Relaxed structures: P-31m BaSb2O6(10-11) on R-3c Al2O3(01-12)

2 cells of BaSb2O6(10-11) on 3 of Al2O3(01-12), with [1-210] along [01-1-1]; the film is strained by −3.4% and −3.7% in the plane and +3.9% along its normal. The learned potential PET-MAD placed the film on the substrate, for up to three pairs of terminations. DFT then relaxed up to 6 Å on each side of the interface, with the rest of the substrate held and the rest of the film rigid, and the same atoms of each slab alone.

The interface (60 Al, 12 Ba, 162 O and 24 Sb atoms), relaxed in r2SCAN+rVV10:
258
Lattice="0 5.1145 0 -14.2472 0 0 0 0 51.84" pbc="T T F"
O -11.106 1.017 6.758
O -6.357 1.017 6.758
O -1.608 1.017 6.758
O -10.264 3.575 6.76
O -5.515 3.575 6.76
O -0.766 3.575 6.76
Al -9.633 0.123 7.167
Al -4.884 0.123 7.167
Al -0.135 0.123 7.167
Al -11.737 2.68 7.167
Al -6.988 2.68 7.167
Al -2.239 2.68 7.167
O -13.317 1.597 7.673
O -8.568 1.597 7.673
O -3.819 1.597 7.673
O -12.803 4.154 7.673
O -8.053 4.154 7.673
O -3.304 4.154 7.673
Al -11.89 0.474 8.448
Al -7.141 0.474 8.448
Al -2.392 0.474 8.448
Al -14.229 3.032 8.449
Al -9.48 3.032 8.449
Al -4.731 3.032 8.449
O -11.137 2.291 8.898
O -6.388 2.291 8.898
O -1.639 2.291 8.898
O -10.233 4.849 8.898
O -5.484 4.849 8.898
O -0.735 4.849 8.898
O -12.609 0.562 10.174
O -7.86 0.562 10.174
O -3.111 0.562 10.174
O -13.511 3.118 10.175
O -8.762 3.118 10.175
O -4.013 3.118 10.175
Al -11.872 2.348 10.56
Al -7.122 2.348 10.56
Al -2.373 2.348 10.56
Al -9.499 4.905 10.561
Al -4.75 4.905 10.561
Al -0.001 4.905 10.561
O -10.418 1.233 11.268
O -5.669 1.233 11.268
O -0.92 1.233 11.268
O -10.953 3.791 11.268
O -6.203 3.791 11.268
O -1.454 3.791 11.268
Al -11.873 0.119 11.976
Al -7.124 0.119 11.976
Al -2.374 0.119 11.976
Al -9.498 2.676 11.976
Al -4.749 2.676 11.976
Al 0 2.676 11.976
O -12.6 1.909 12.331
O -7.851 1.909 12.331
O -3.102 1.909 12.331
O -13.52 4.466 12.331
O -8.771 4.466 12.331
O -4.022 4.466 12.331
O -11.145 0.206 13.677
O -6.396 0.206 13.677
O -1.647 0.206 13.677
O -10.225 2.763 13.677
O -5.476 2.763 13.677
O -0.727 2.763 13.677
Al -11.873 1.996 14.032
Al -7.124 1.996 14.032
Al -2.374 1.996 14.032
Al -9.498 4.553 14.032
Al -4.749 4.553 14.032
Al 0 4.553 14.032
O -13.327 0.881 14.74
O -8.578 0.881 14.74
O -3.829 0.881 14.74
O -12.793 3.438 14.74
O -8.044 3.438 14.74
O -3.295 3.438 14.74
Al -9.498 2.323 15.448
Al -4.749 2.323 15.448
Al 0 2.323 15.448
Al -11.873 4.881 15.448
Al -7.124 4.881 15.448
Al -2.374 4.881 15.448
O -11.145 1.556 15.803
O -6.396 1.556 15.803
O -1.647 1.556 15.803
O -10.225 4.114 15.803
O -5.476 4.114 15.803
O -0.727 4.114 15.803
O -13.52 2.411 17.148
O -8.771 2.411 17.148
O -4.022 2.411 17.148
O -12.6 4.968 17.148
O -7.851 4.968 17.148
O -3.102 4.968 17.148
Al -11.873 1.643 17.504
Al -7.124 1.643 17.504
Al -2.374 1.643 17.504
Al -9.498 4.201 17.504
Al -4.749 4.201 17.504
Al 0 4.201 17.504
O -10.422 0.53 18.214
O -5.674 0.524 18.191
O -0.912 0.53 18.211
O -10.953 3.08 18.211
O -6.205 3.085 18.187
O -1.45 3.087 18.22
Al -9.499 1.969 18.936
Al -4.754 1.965 18.886
Al -0.002 1.975 18.944
Al -11.867 4.525 18.919
Al -7.115 4.524 18.914
Al -2.384 4.528 18.915
O -12.598 1.209 19.314
O -7.867 1.192 19.297
O -3.106 1.198 19.264
O -8.753 3.743 19.284
O -13.514 3.765 19.322
O -4.027 3.763 19.274
O -5.502 2.01 20.529
O -0.705 2.036 20.641
O -11.093 4.571 20.571
O -6.412 4.569 20.597
O -1.672 4.643 20.615
O -10.228 2.082 20.662
Al -11.897 1.349 21.017
Al -7.149 1.254 21.027
Al -2.356 1.264 20.953
Al -9.393 3.823 21.001
Al -4.773 3.826 20.978
Al -0.052 3.882 21.03
O -3.295 2.665 21.636
O -3.819 0.127 21.742
O -13.363 0.197 21.788
O -8.569 0.161 21.759
O -8.057 2.695 21.8
O -12.769 2.785 21.84
Al -4.808 1.621 22.205
Al -11.754 4.257 22.22
Al -2.413 4.115 22.428
Al -9.593 1.568 22.46
Al -0.018 1.726 22.515
Al -6.975 4.172 22.472
O -11.218 0.797 22.652
O -6.295 0.788 22.687
O -5.437 3.269 22.679
O -0.777 3.43 22.673
O -1.725 0.836 22.832
O -10.178 3.449 22.867
O -2.908 3.381 24.114
O -7.508 4.098 24.184
O -9.412 1.041 24.266
O -14.234 1.725 24.391
Sb -1.939 1.656 24.695
Sb -9.294 4.197 24.758
O -3.767 0.797 24.862
Ba -6.439 1.605 25.217
O -11.014 3.345 25.262
Ba -13.516 4.167 25.355
O -1.517 0.111 25.832
Sb -3.217 4.267 25.904
Sb -10.222 1.726 26.12
O -8.624 2.794 26.05
O -12.062 1.066 26.444
O -2.141 2.671 26.399
O -5.045 3.67 26.357
O -9.331 0.06 26.511
O -3.337 4.839 27.811
O -6.196 0.729 27.861
O -13.304 3.266 27.871
O -10.408 2.214 28.012
Sb -5.143 4.248 28.319
Sb -12.253 1.673 28.366
O -13.942 0.693 28.667
O -6.814 3.27 28.701
Ba -2.061 1.669 28.988
Ba -9.175 4.234 29.037
O -4.424 2.652 29.22
O -11.559 0.081 29.284
Sb -6.112 1.684 29.627
Sb -13.235 4.241 29.627
O -5.057 0.087 30.097
O -12.18 2.644 30.097
O -7.925 1.09 30.178
O -0.801 3.648 30.178
O -6.123 2.289 31.525
O -13.247 4.846 31.525
O -1.872 0.736 31.605
O -8.996 3.293 31.605
Sb -7.938 1.698 32.075
Sb -0.814 4.255 32.075
O -9.618 0.718 32.462
O -2.494 3.275 32.462
Ba -11.976 1.69 32.718
Ba -4.852 4.247 32.718
O -7.207 0.107 32.978
O -0.083 2.665 32.978
Sb -1.764 1.684 33.361
Sb -8.888 4.241 33.361
O -0.709 0.087 33.832
O -7.833 2.644 33.832
O -3.578 1.09 33.913
O -10.701 3.648 33.913
O -11.772 0.736 35.34
O -1.776 2.289 35.26
O -4.649 3.293 35.34
O -8.9 4.846 35.26
Sb -3.59 1.698 35.81
Sb -10.714 4.255 35.81
O -5.27 0.718 36.197
O -12.394 3.275 36.197
Ba -7.628 1.69 36.452
Ba -0.505 4.247 36.452
O -2.859 0.107 36.713
O -9.983 2.665 36.713
Sb -11.664 1.684 37.096
Sb -4.54 4.241 37.096
O -10.609 0.087 37.566
O -13.477 1.09 37.647
O -3.485 2.644 37.566
O -6.354 3.648 37.647
O -11.676 2.289 38.994
O -4.552 4.846 38.994
O -7.425 0.736 39.074
O -0.301 3.293 39.074
Sb -13.49 1.698 39.544
Sb -6.366 4.255 39.544
O -0.923 0.718 39.931
O -8.047 3.275 39.931
Ba -3.248 1.789 40.063
Ba -10.372 4.346 40.063
O -12.765 0.092 40.435
O -5.642 2.65 40.435
Sb -7.324 1.692 40.853
Sb -0.2 4.25 40.853
O -6.314 0.071 41.334
O -13.438 2.628 41.334
O -9.149 1.138 41.368
O -2.026 3.695 41.368
O -3.172 0.879 42.573
O -10.296 3.436 42.573
O -7.398 2.35 42.758
O -0.274 4.907 42.758
Sb -9.276 1.853 43.224
Sb -2.152 4.41 43.224
O -11.03 0.94 43.42
O -3.907 3.497 43.42
Ba -13.36 1.893 44.04
Ba -6.236 4.45 44.04
O -8.725 0.25 44.257
Sb -3.328 1.813 44.29
O -1.601 2.807 44.257
Sb -10.451 4.37 44.29
O -2.229 0.298 44.927
O -9.352 2.855 44.927
O -4.997 1.52 45.06
O -12.121 4.077 45.06

The strained slab of P-31m BaSb2O6(10-11) alone (12 Ba, 72 O and 24 Sb atoms), relaxed in r2SCAN+rVV10:
108
Lattice="0 5.1145 0 -14.2472 0 0 0 0 34.56" pbc="T T F"
O -0.385 1.878 6.835
O -7.511 4.437 6.834
O -10.272 0.528 6.964
O -3.146 3.085 6.964
O -3.765 0.578 7.62
Sb -2.047 1.578 7.605
O -10.89 3.135 7.62
Sb -9.172 4.135 7.605
Ba -6.248 1.505 7.839
Ba -13.371 4.065 7.837
O -8.59 2.451 8.465
O -1.466 5.008 8.467
Sb -10.34 1.539 8.658
Sb -3.216 4.096 8.658
O -12.217 1.044 9.118
O -5.093 3.602 9.118
O -2.21 2.51 9.316
O -9.333 5.068 9.315
O -6.178 0.759 10.539
O -10.473 2.255 10.508
O -13.301 3.317 10.538
O -3.35 4.812 10.508
Sb -12.293 1.697 11.023
Sb -5.17 4.254 11.023
O -13.973 0.739 11.428
O -6.85 3.296 11.428
Ba -2.123 1.6 11.812
Ba -9.247 4.157 11.811
O -11.574 0.118 11.954
O -4.45 2.675 11.954
Sb -6.127 1.696 12.322
Sb -13.251 4.254 12.322
O -5.072 0.1 12.792
O -12.196 2.657 12.792
O -7.941 1.103 12.873
O -0.817 3.66 12.873
O -6.139 2.302 14.22
O -13.263 4.859 14.22
O -1.888 0.749 14.3
O -9.012 3.306 14.3
Sb -7.954 1.711 14.77
Sb -0.83 4.268 14.77
O -9.634 0.73 15.157
O -2.51 3.288 15.157
Ba -11.992 1.703 15.412
Ba -4.868 4.26 15.412
O -7.223 0.12 15.674
O -0.099 2.678 15.674
Sb -1.78 1.696 16.056
Sb -8.903 4.254 16.056
O -0.725 0.1 16.527
O -7.849 2.657 16.527
O -3.593 1.103 16.608
O -10.717 3.66 16.608
O -11.788 0.749 18.035
O -1.792 2.302 17.954
O -4.664 3.306 18.035
O -8.915 4.859 17.954
Sb -3.606 1.711 18.505
Sb -10.73 4.268 18.505
O -5.286 0.73 18.891
O -12.41 3.288 18.891
Ba -7.644 1.703 19.147
Ba -0.521 4.26 19.147
O -2.875 0.12 19.408
O -9.999 2.678 19.408
Sb -11.68 1.696 19.791
Sb -4.556 4.254 19.791
O -10.625 0.1 20.261
O -13.493 1.103 20.342
O -3.501 2.657 20.261
O -6.37 3.66 20.342
O -11.692 2.302 21.689
O -4.568 4.859 21.689
O -7.44 0.749 21.769
O -0.317 3.306 21.769
Sb -13.506 1.711 22.24
Sb -6.382 4.268 22.24
O -0.939 0.73 22.626
O -8.062 3.288 22.626
Ba -3.264 1.802 22.758
Ba -10.387 4.359 22.758
O -12.781 0.105 23.131
O -5.657 2.662 23.131
Sb -7.34 1.705 23.549
Sb -0.216 4.262 23.549
O -6.33 0.083 24.029
O -13.453 2.641 24.029
O -9.165 1.151 24.063
O -2.041 3.708 24.063
O -3.188 0.891 25.268
O -10.311 3.449 25.268
O -7.414 2.363 25.453
O -0.29 4.92 25.453
Sb -9.292 1.865 25.919
Sb -2.168 4.423 25.919
O -11.046 0.952 26.115
O -3.923 3.509 26.115
Ba -13.375 1.905 26.735
Ba -6.252 4.463 26.735
O -8.741 0.262 26.952
Sb -3.344 1.826 26.985
O -1.617 2.82 26.952
Sb -10.467 4.383 26.985
O -2.245 0.311 27.622
O -9.368 2.868 27.622
O -5.013 1.533 27.755
O -12.137 4.09 27.755
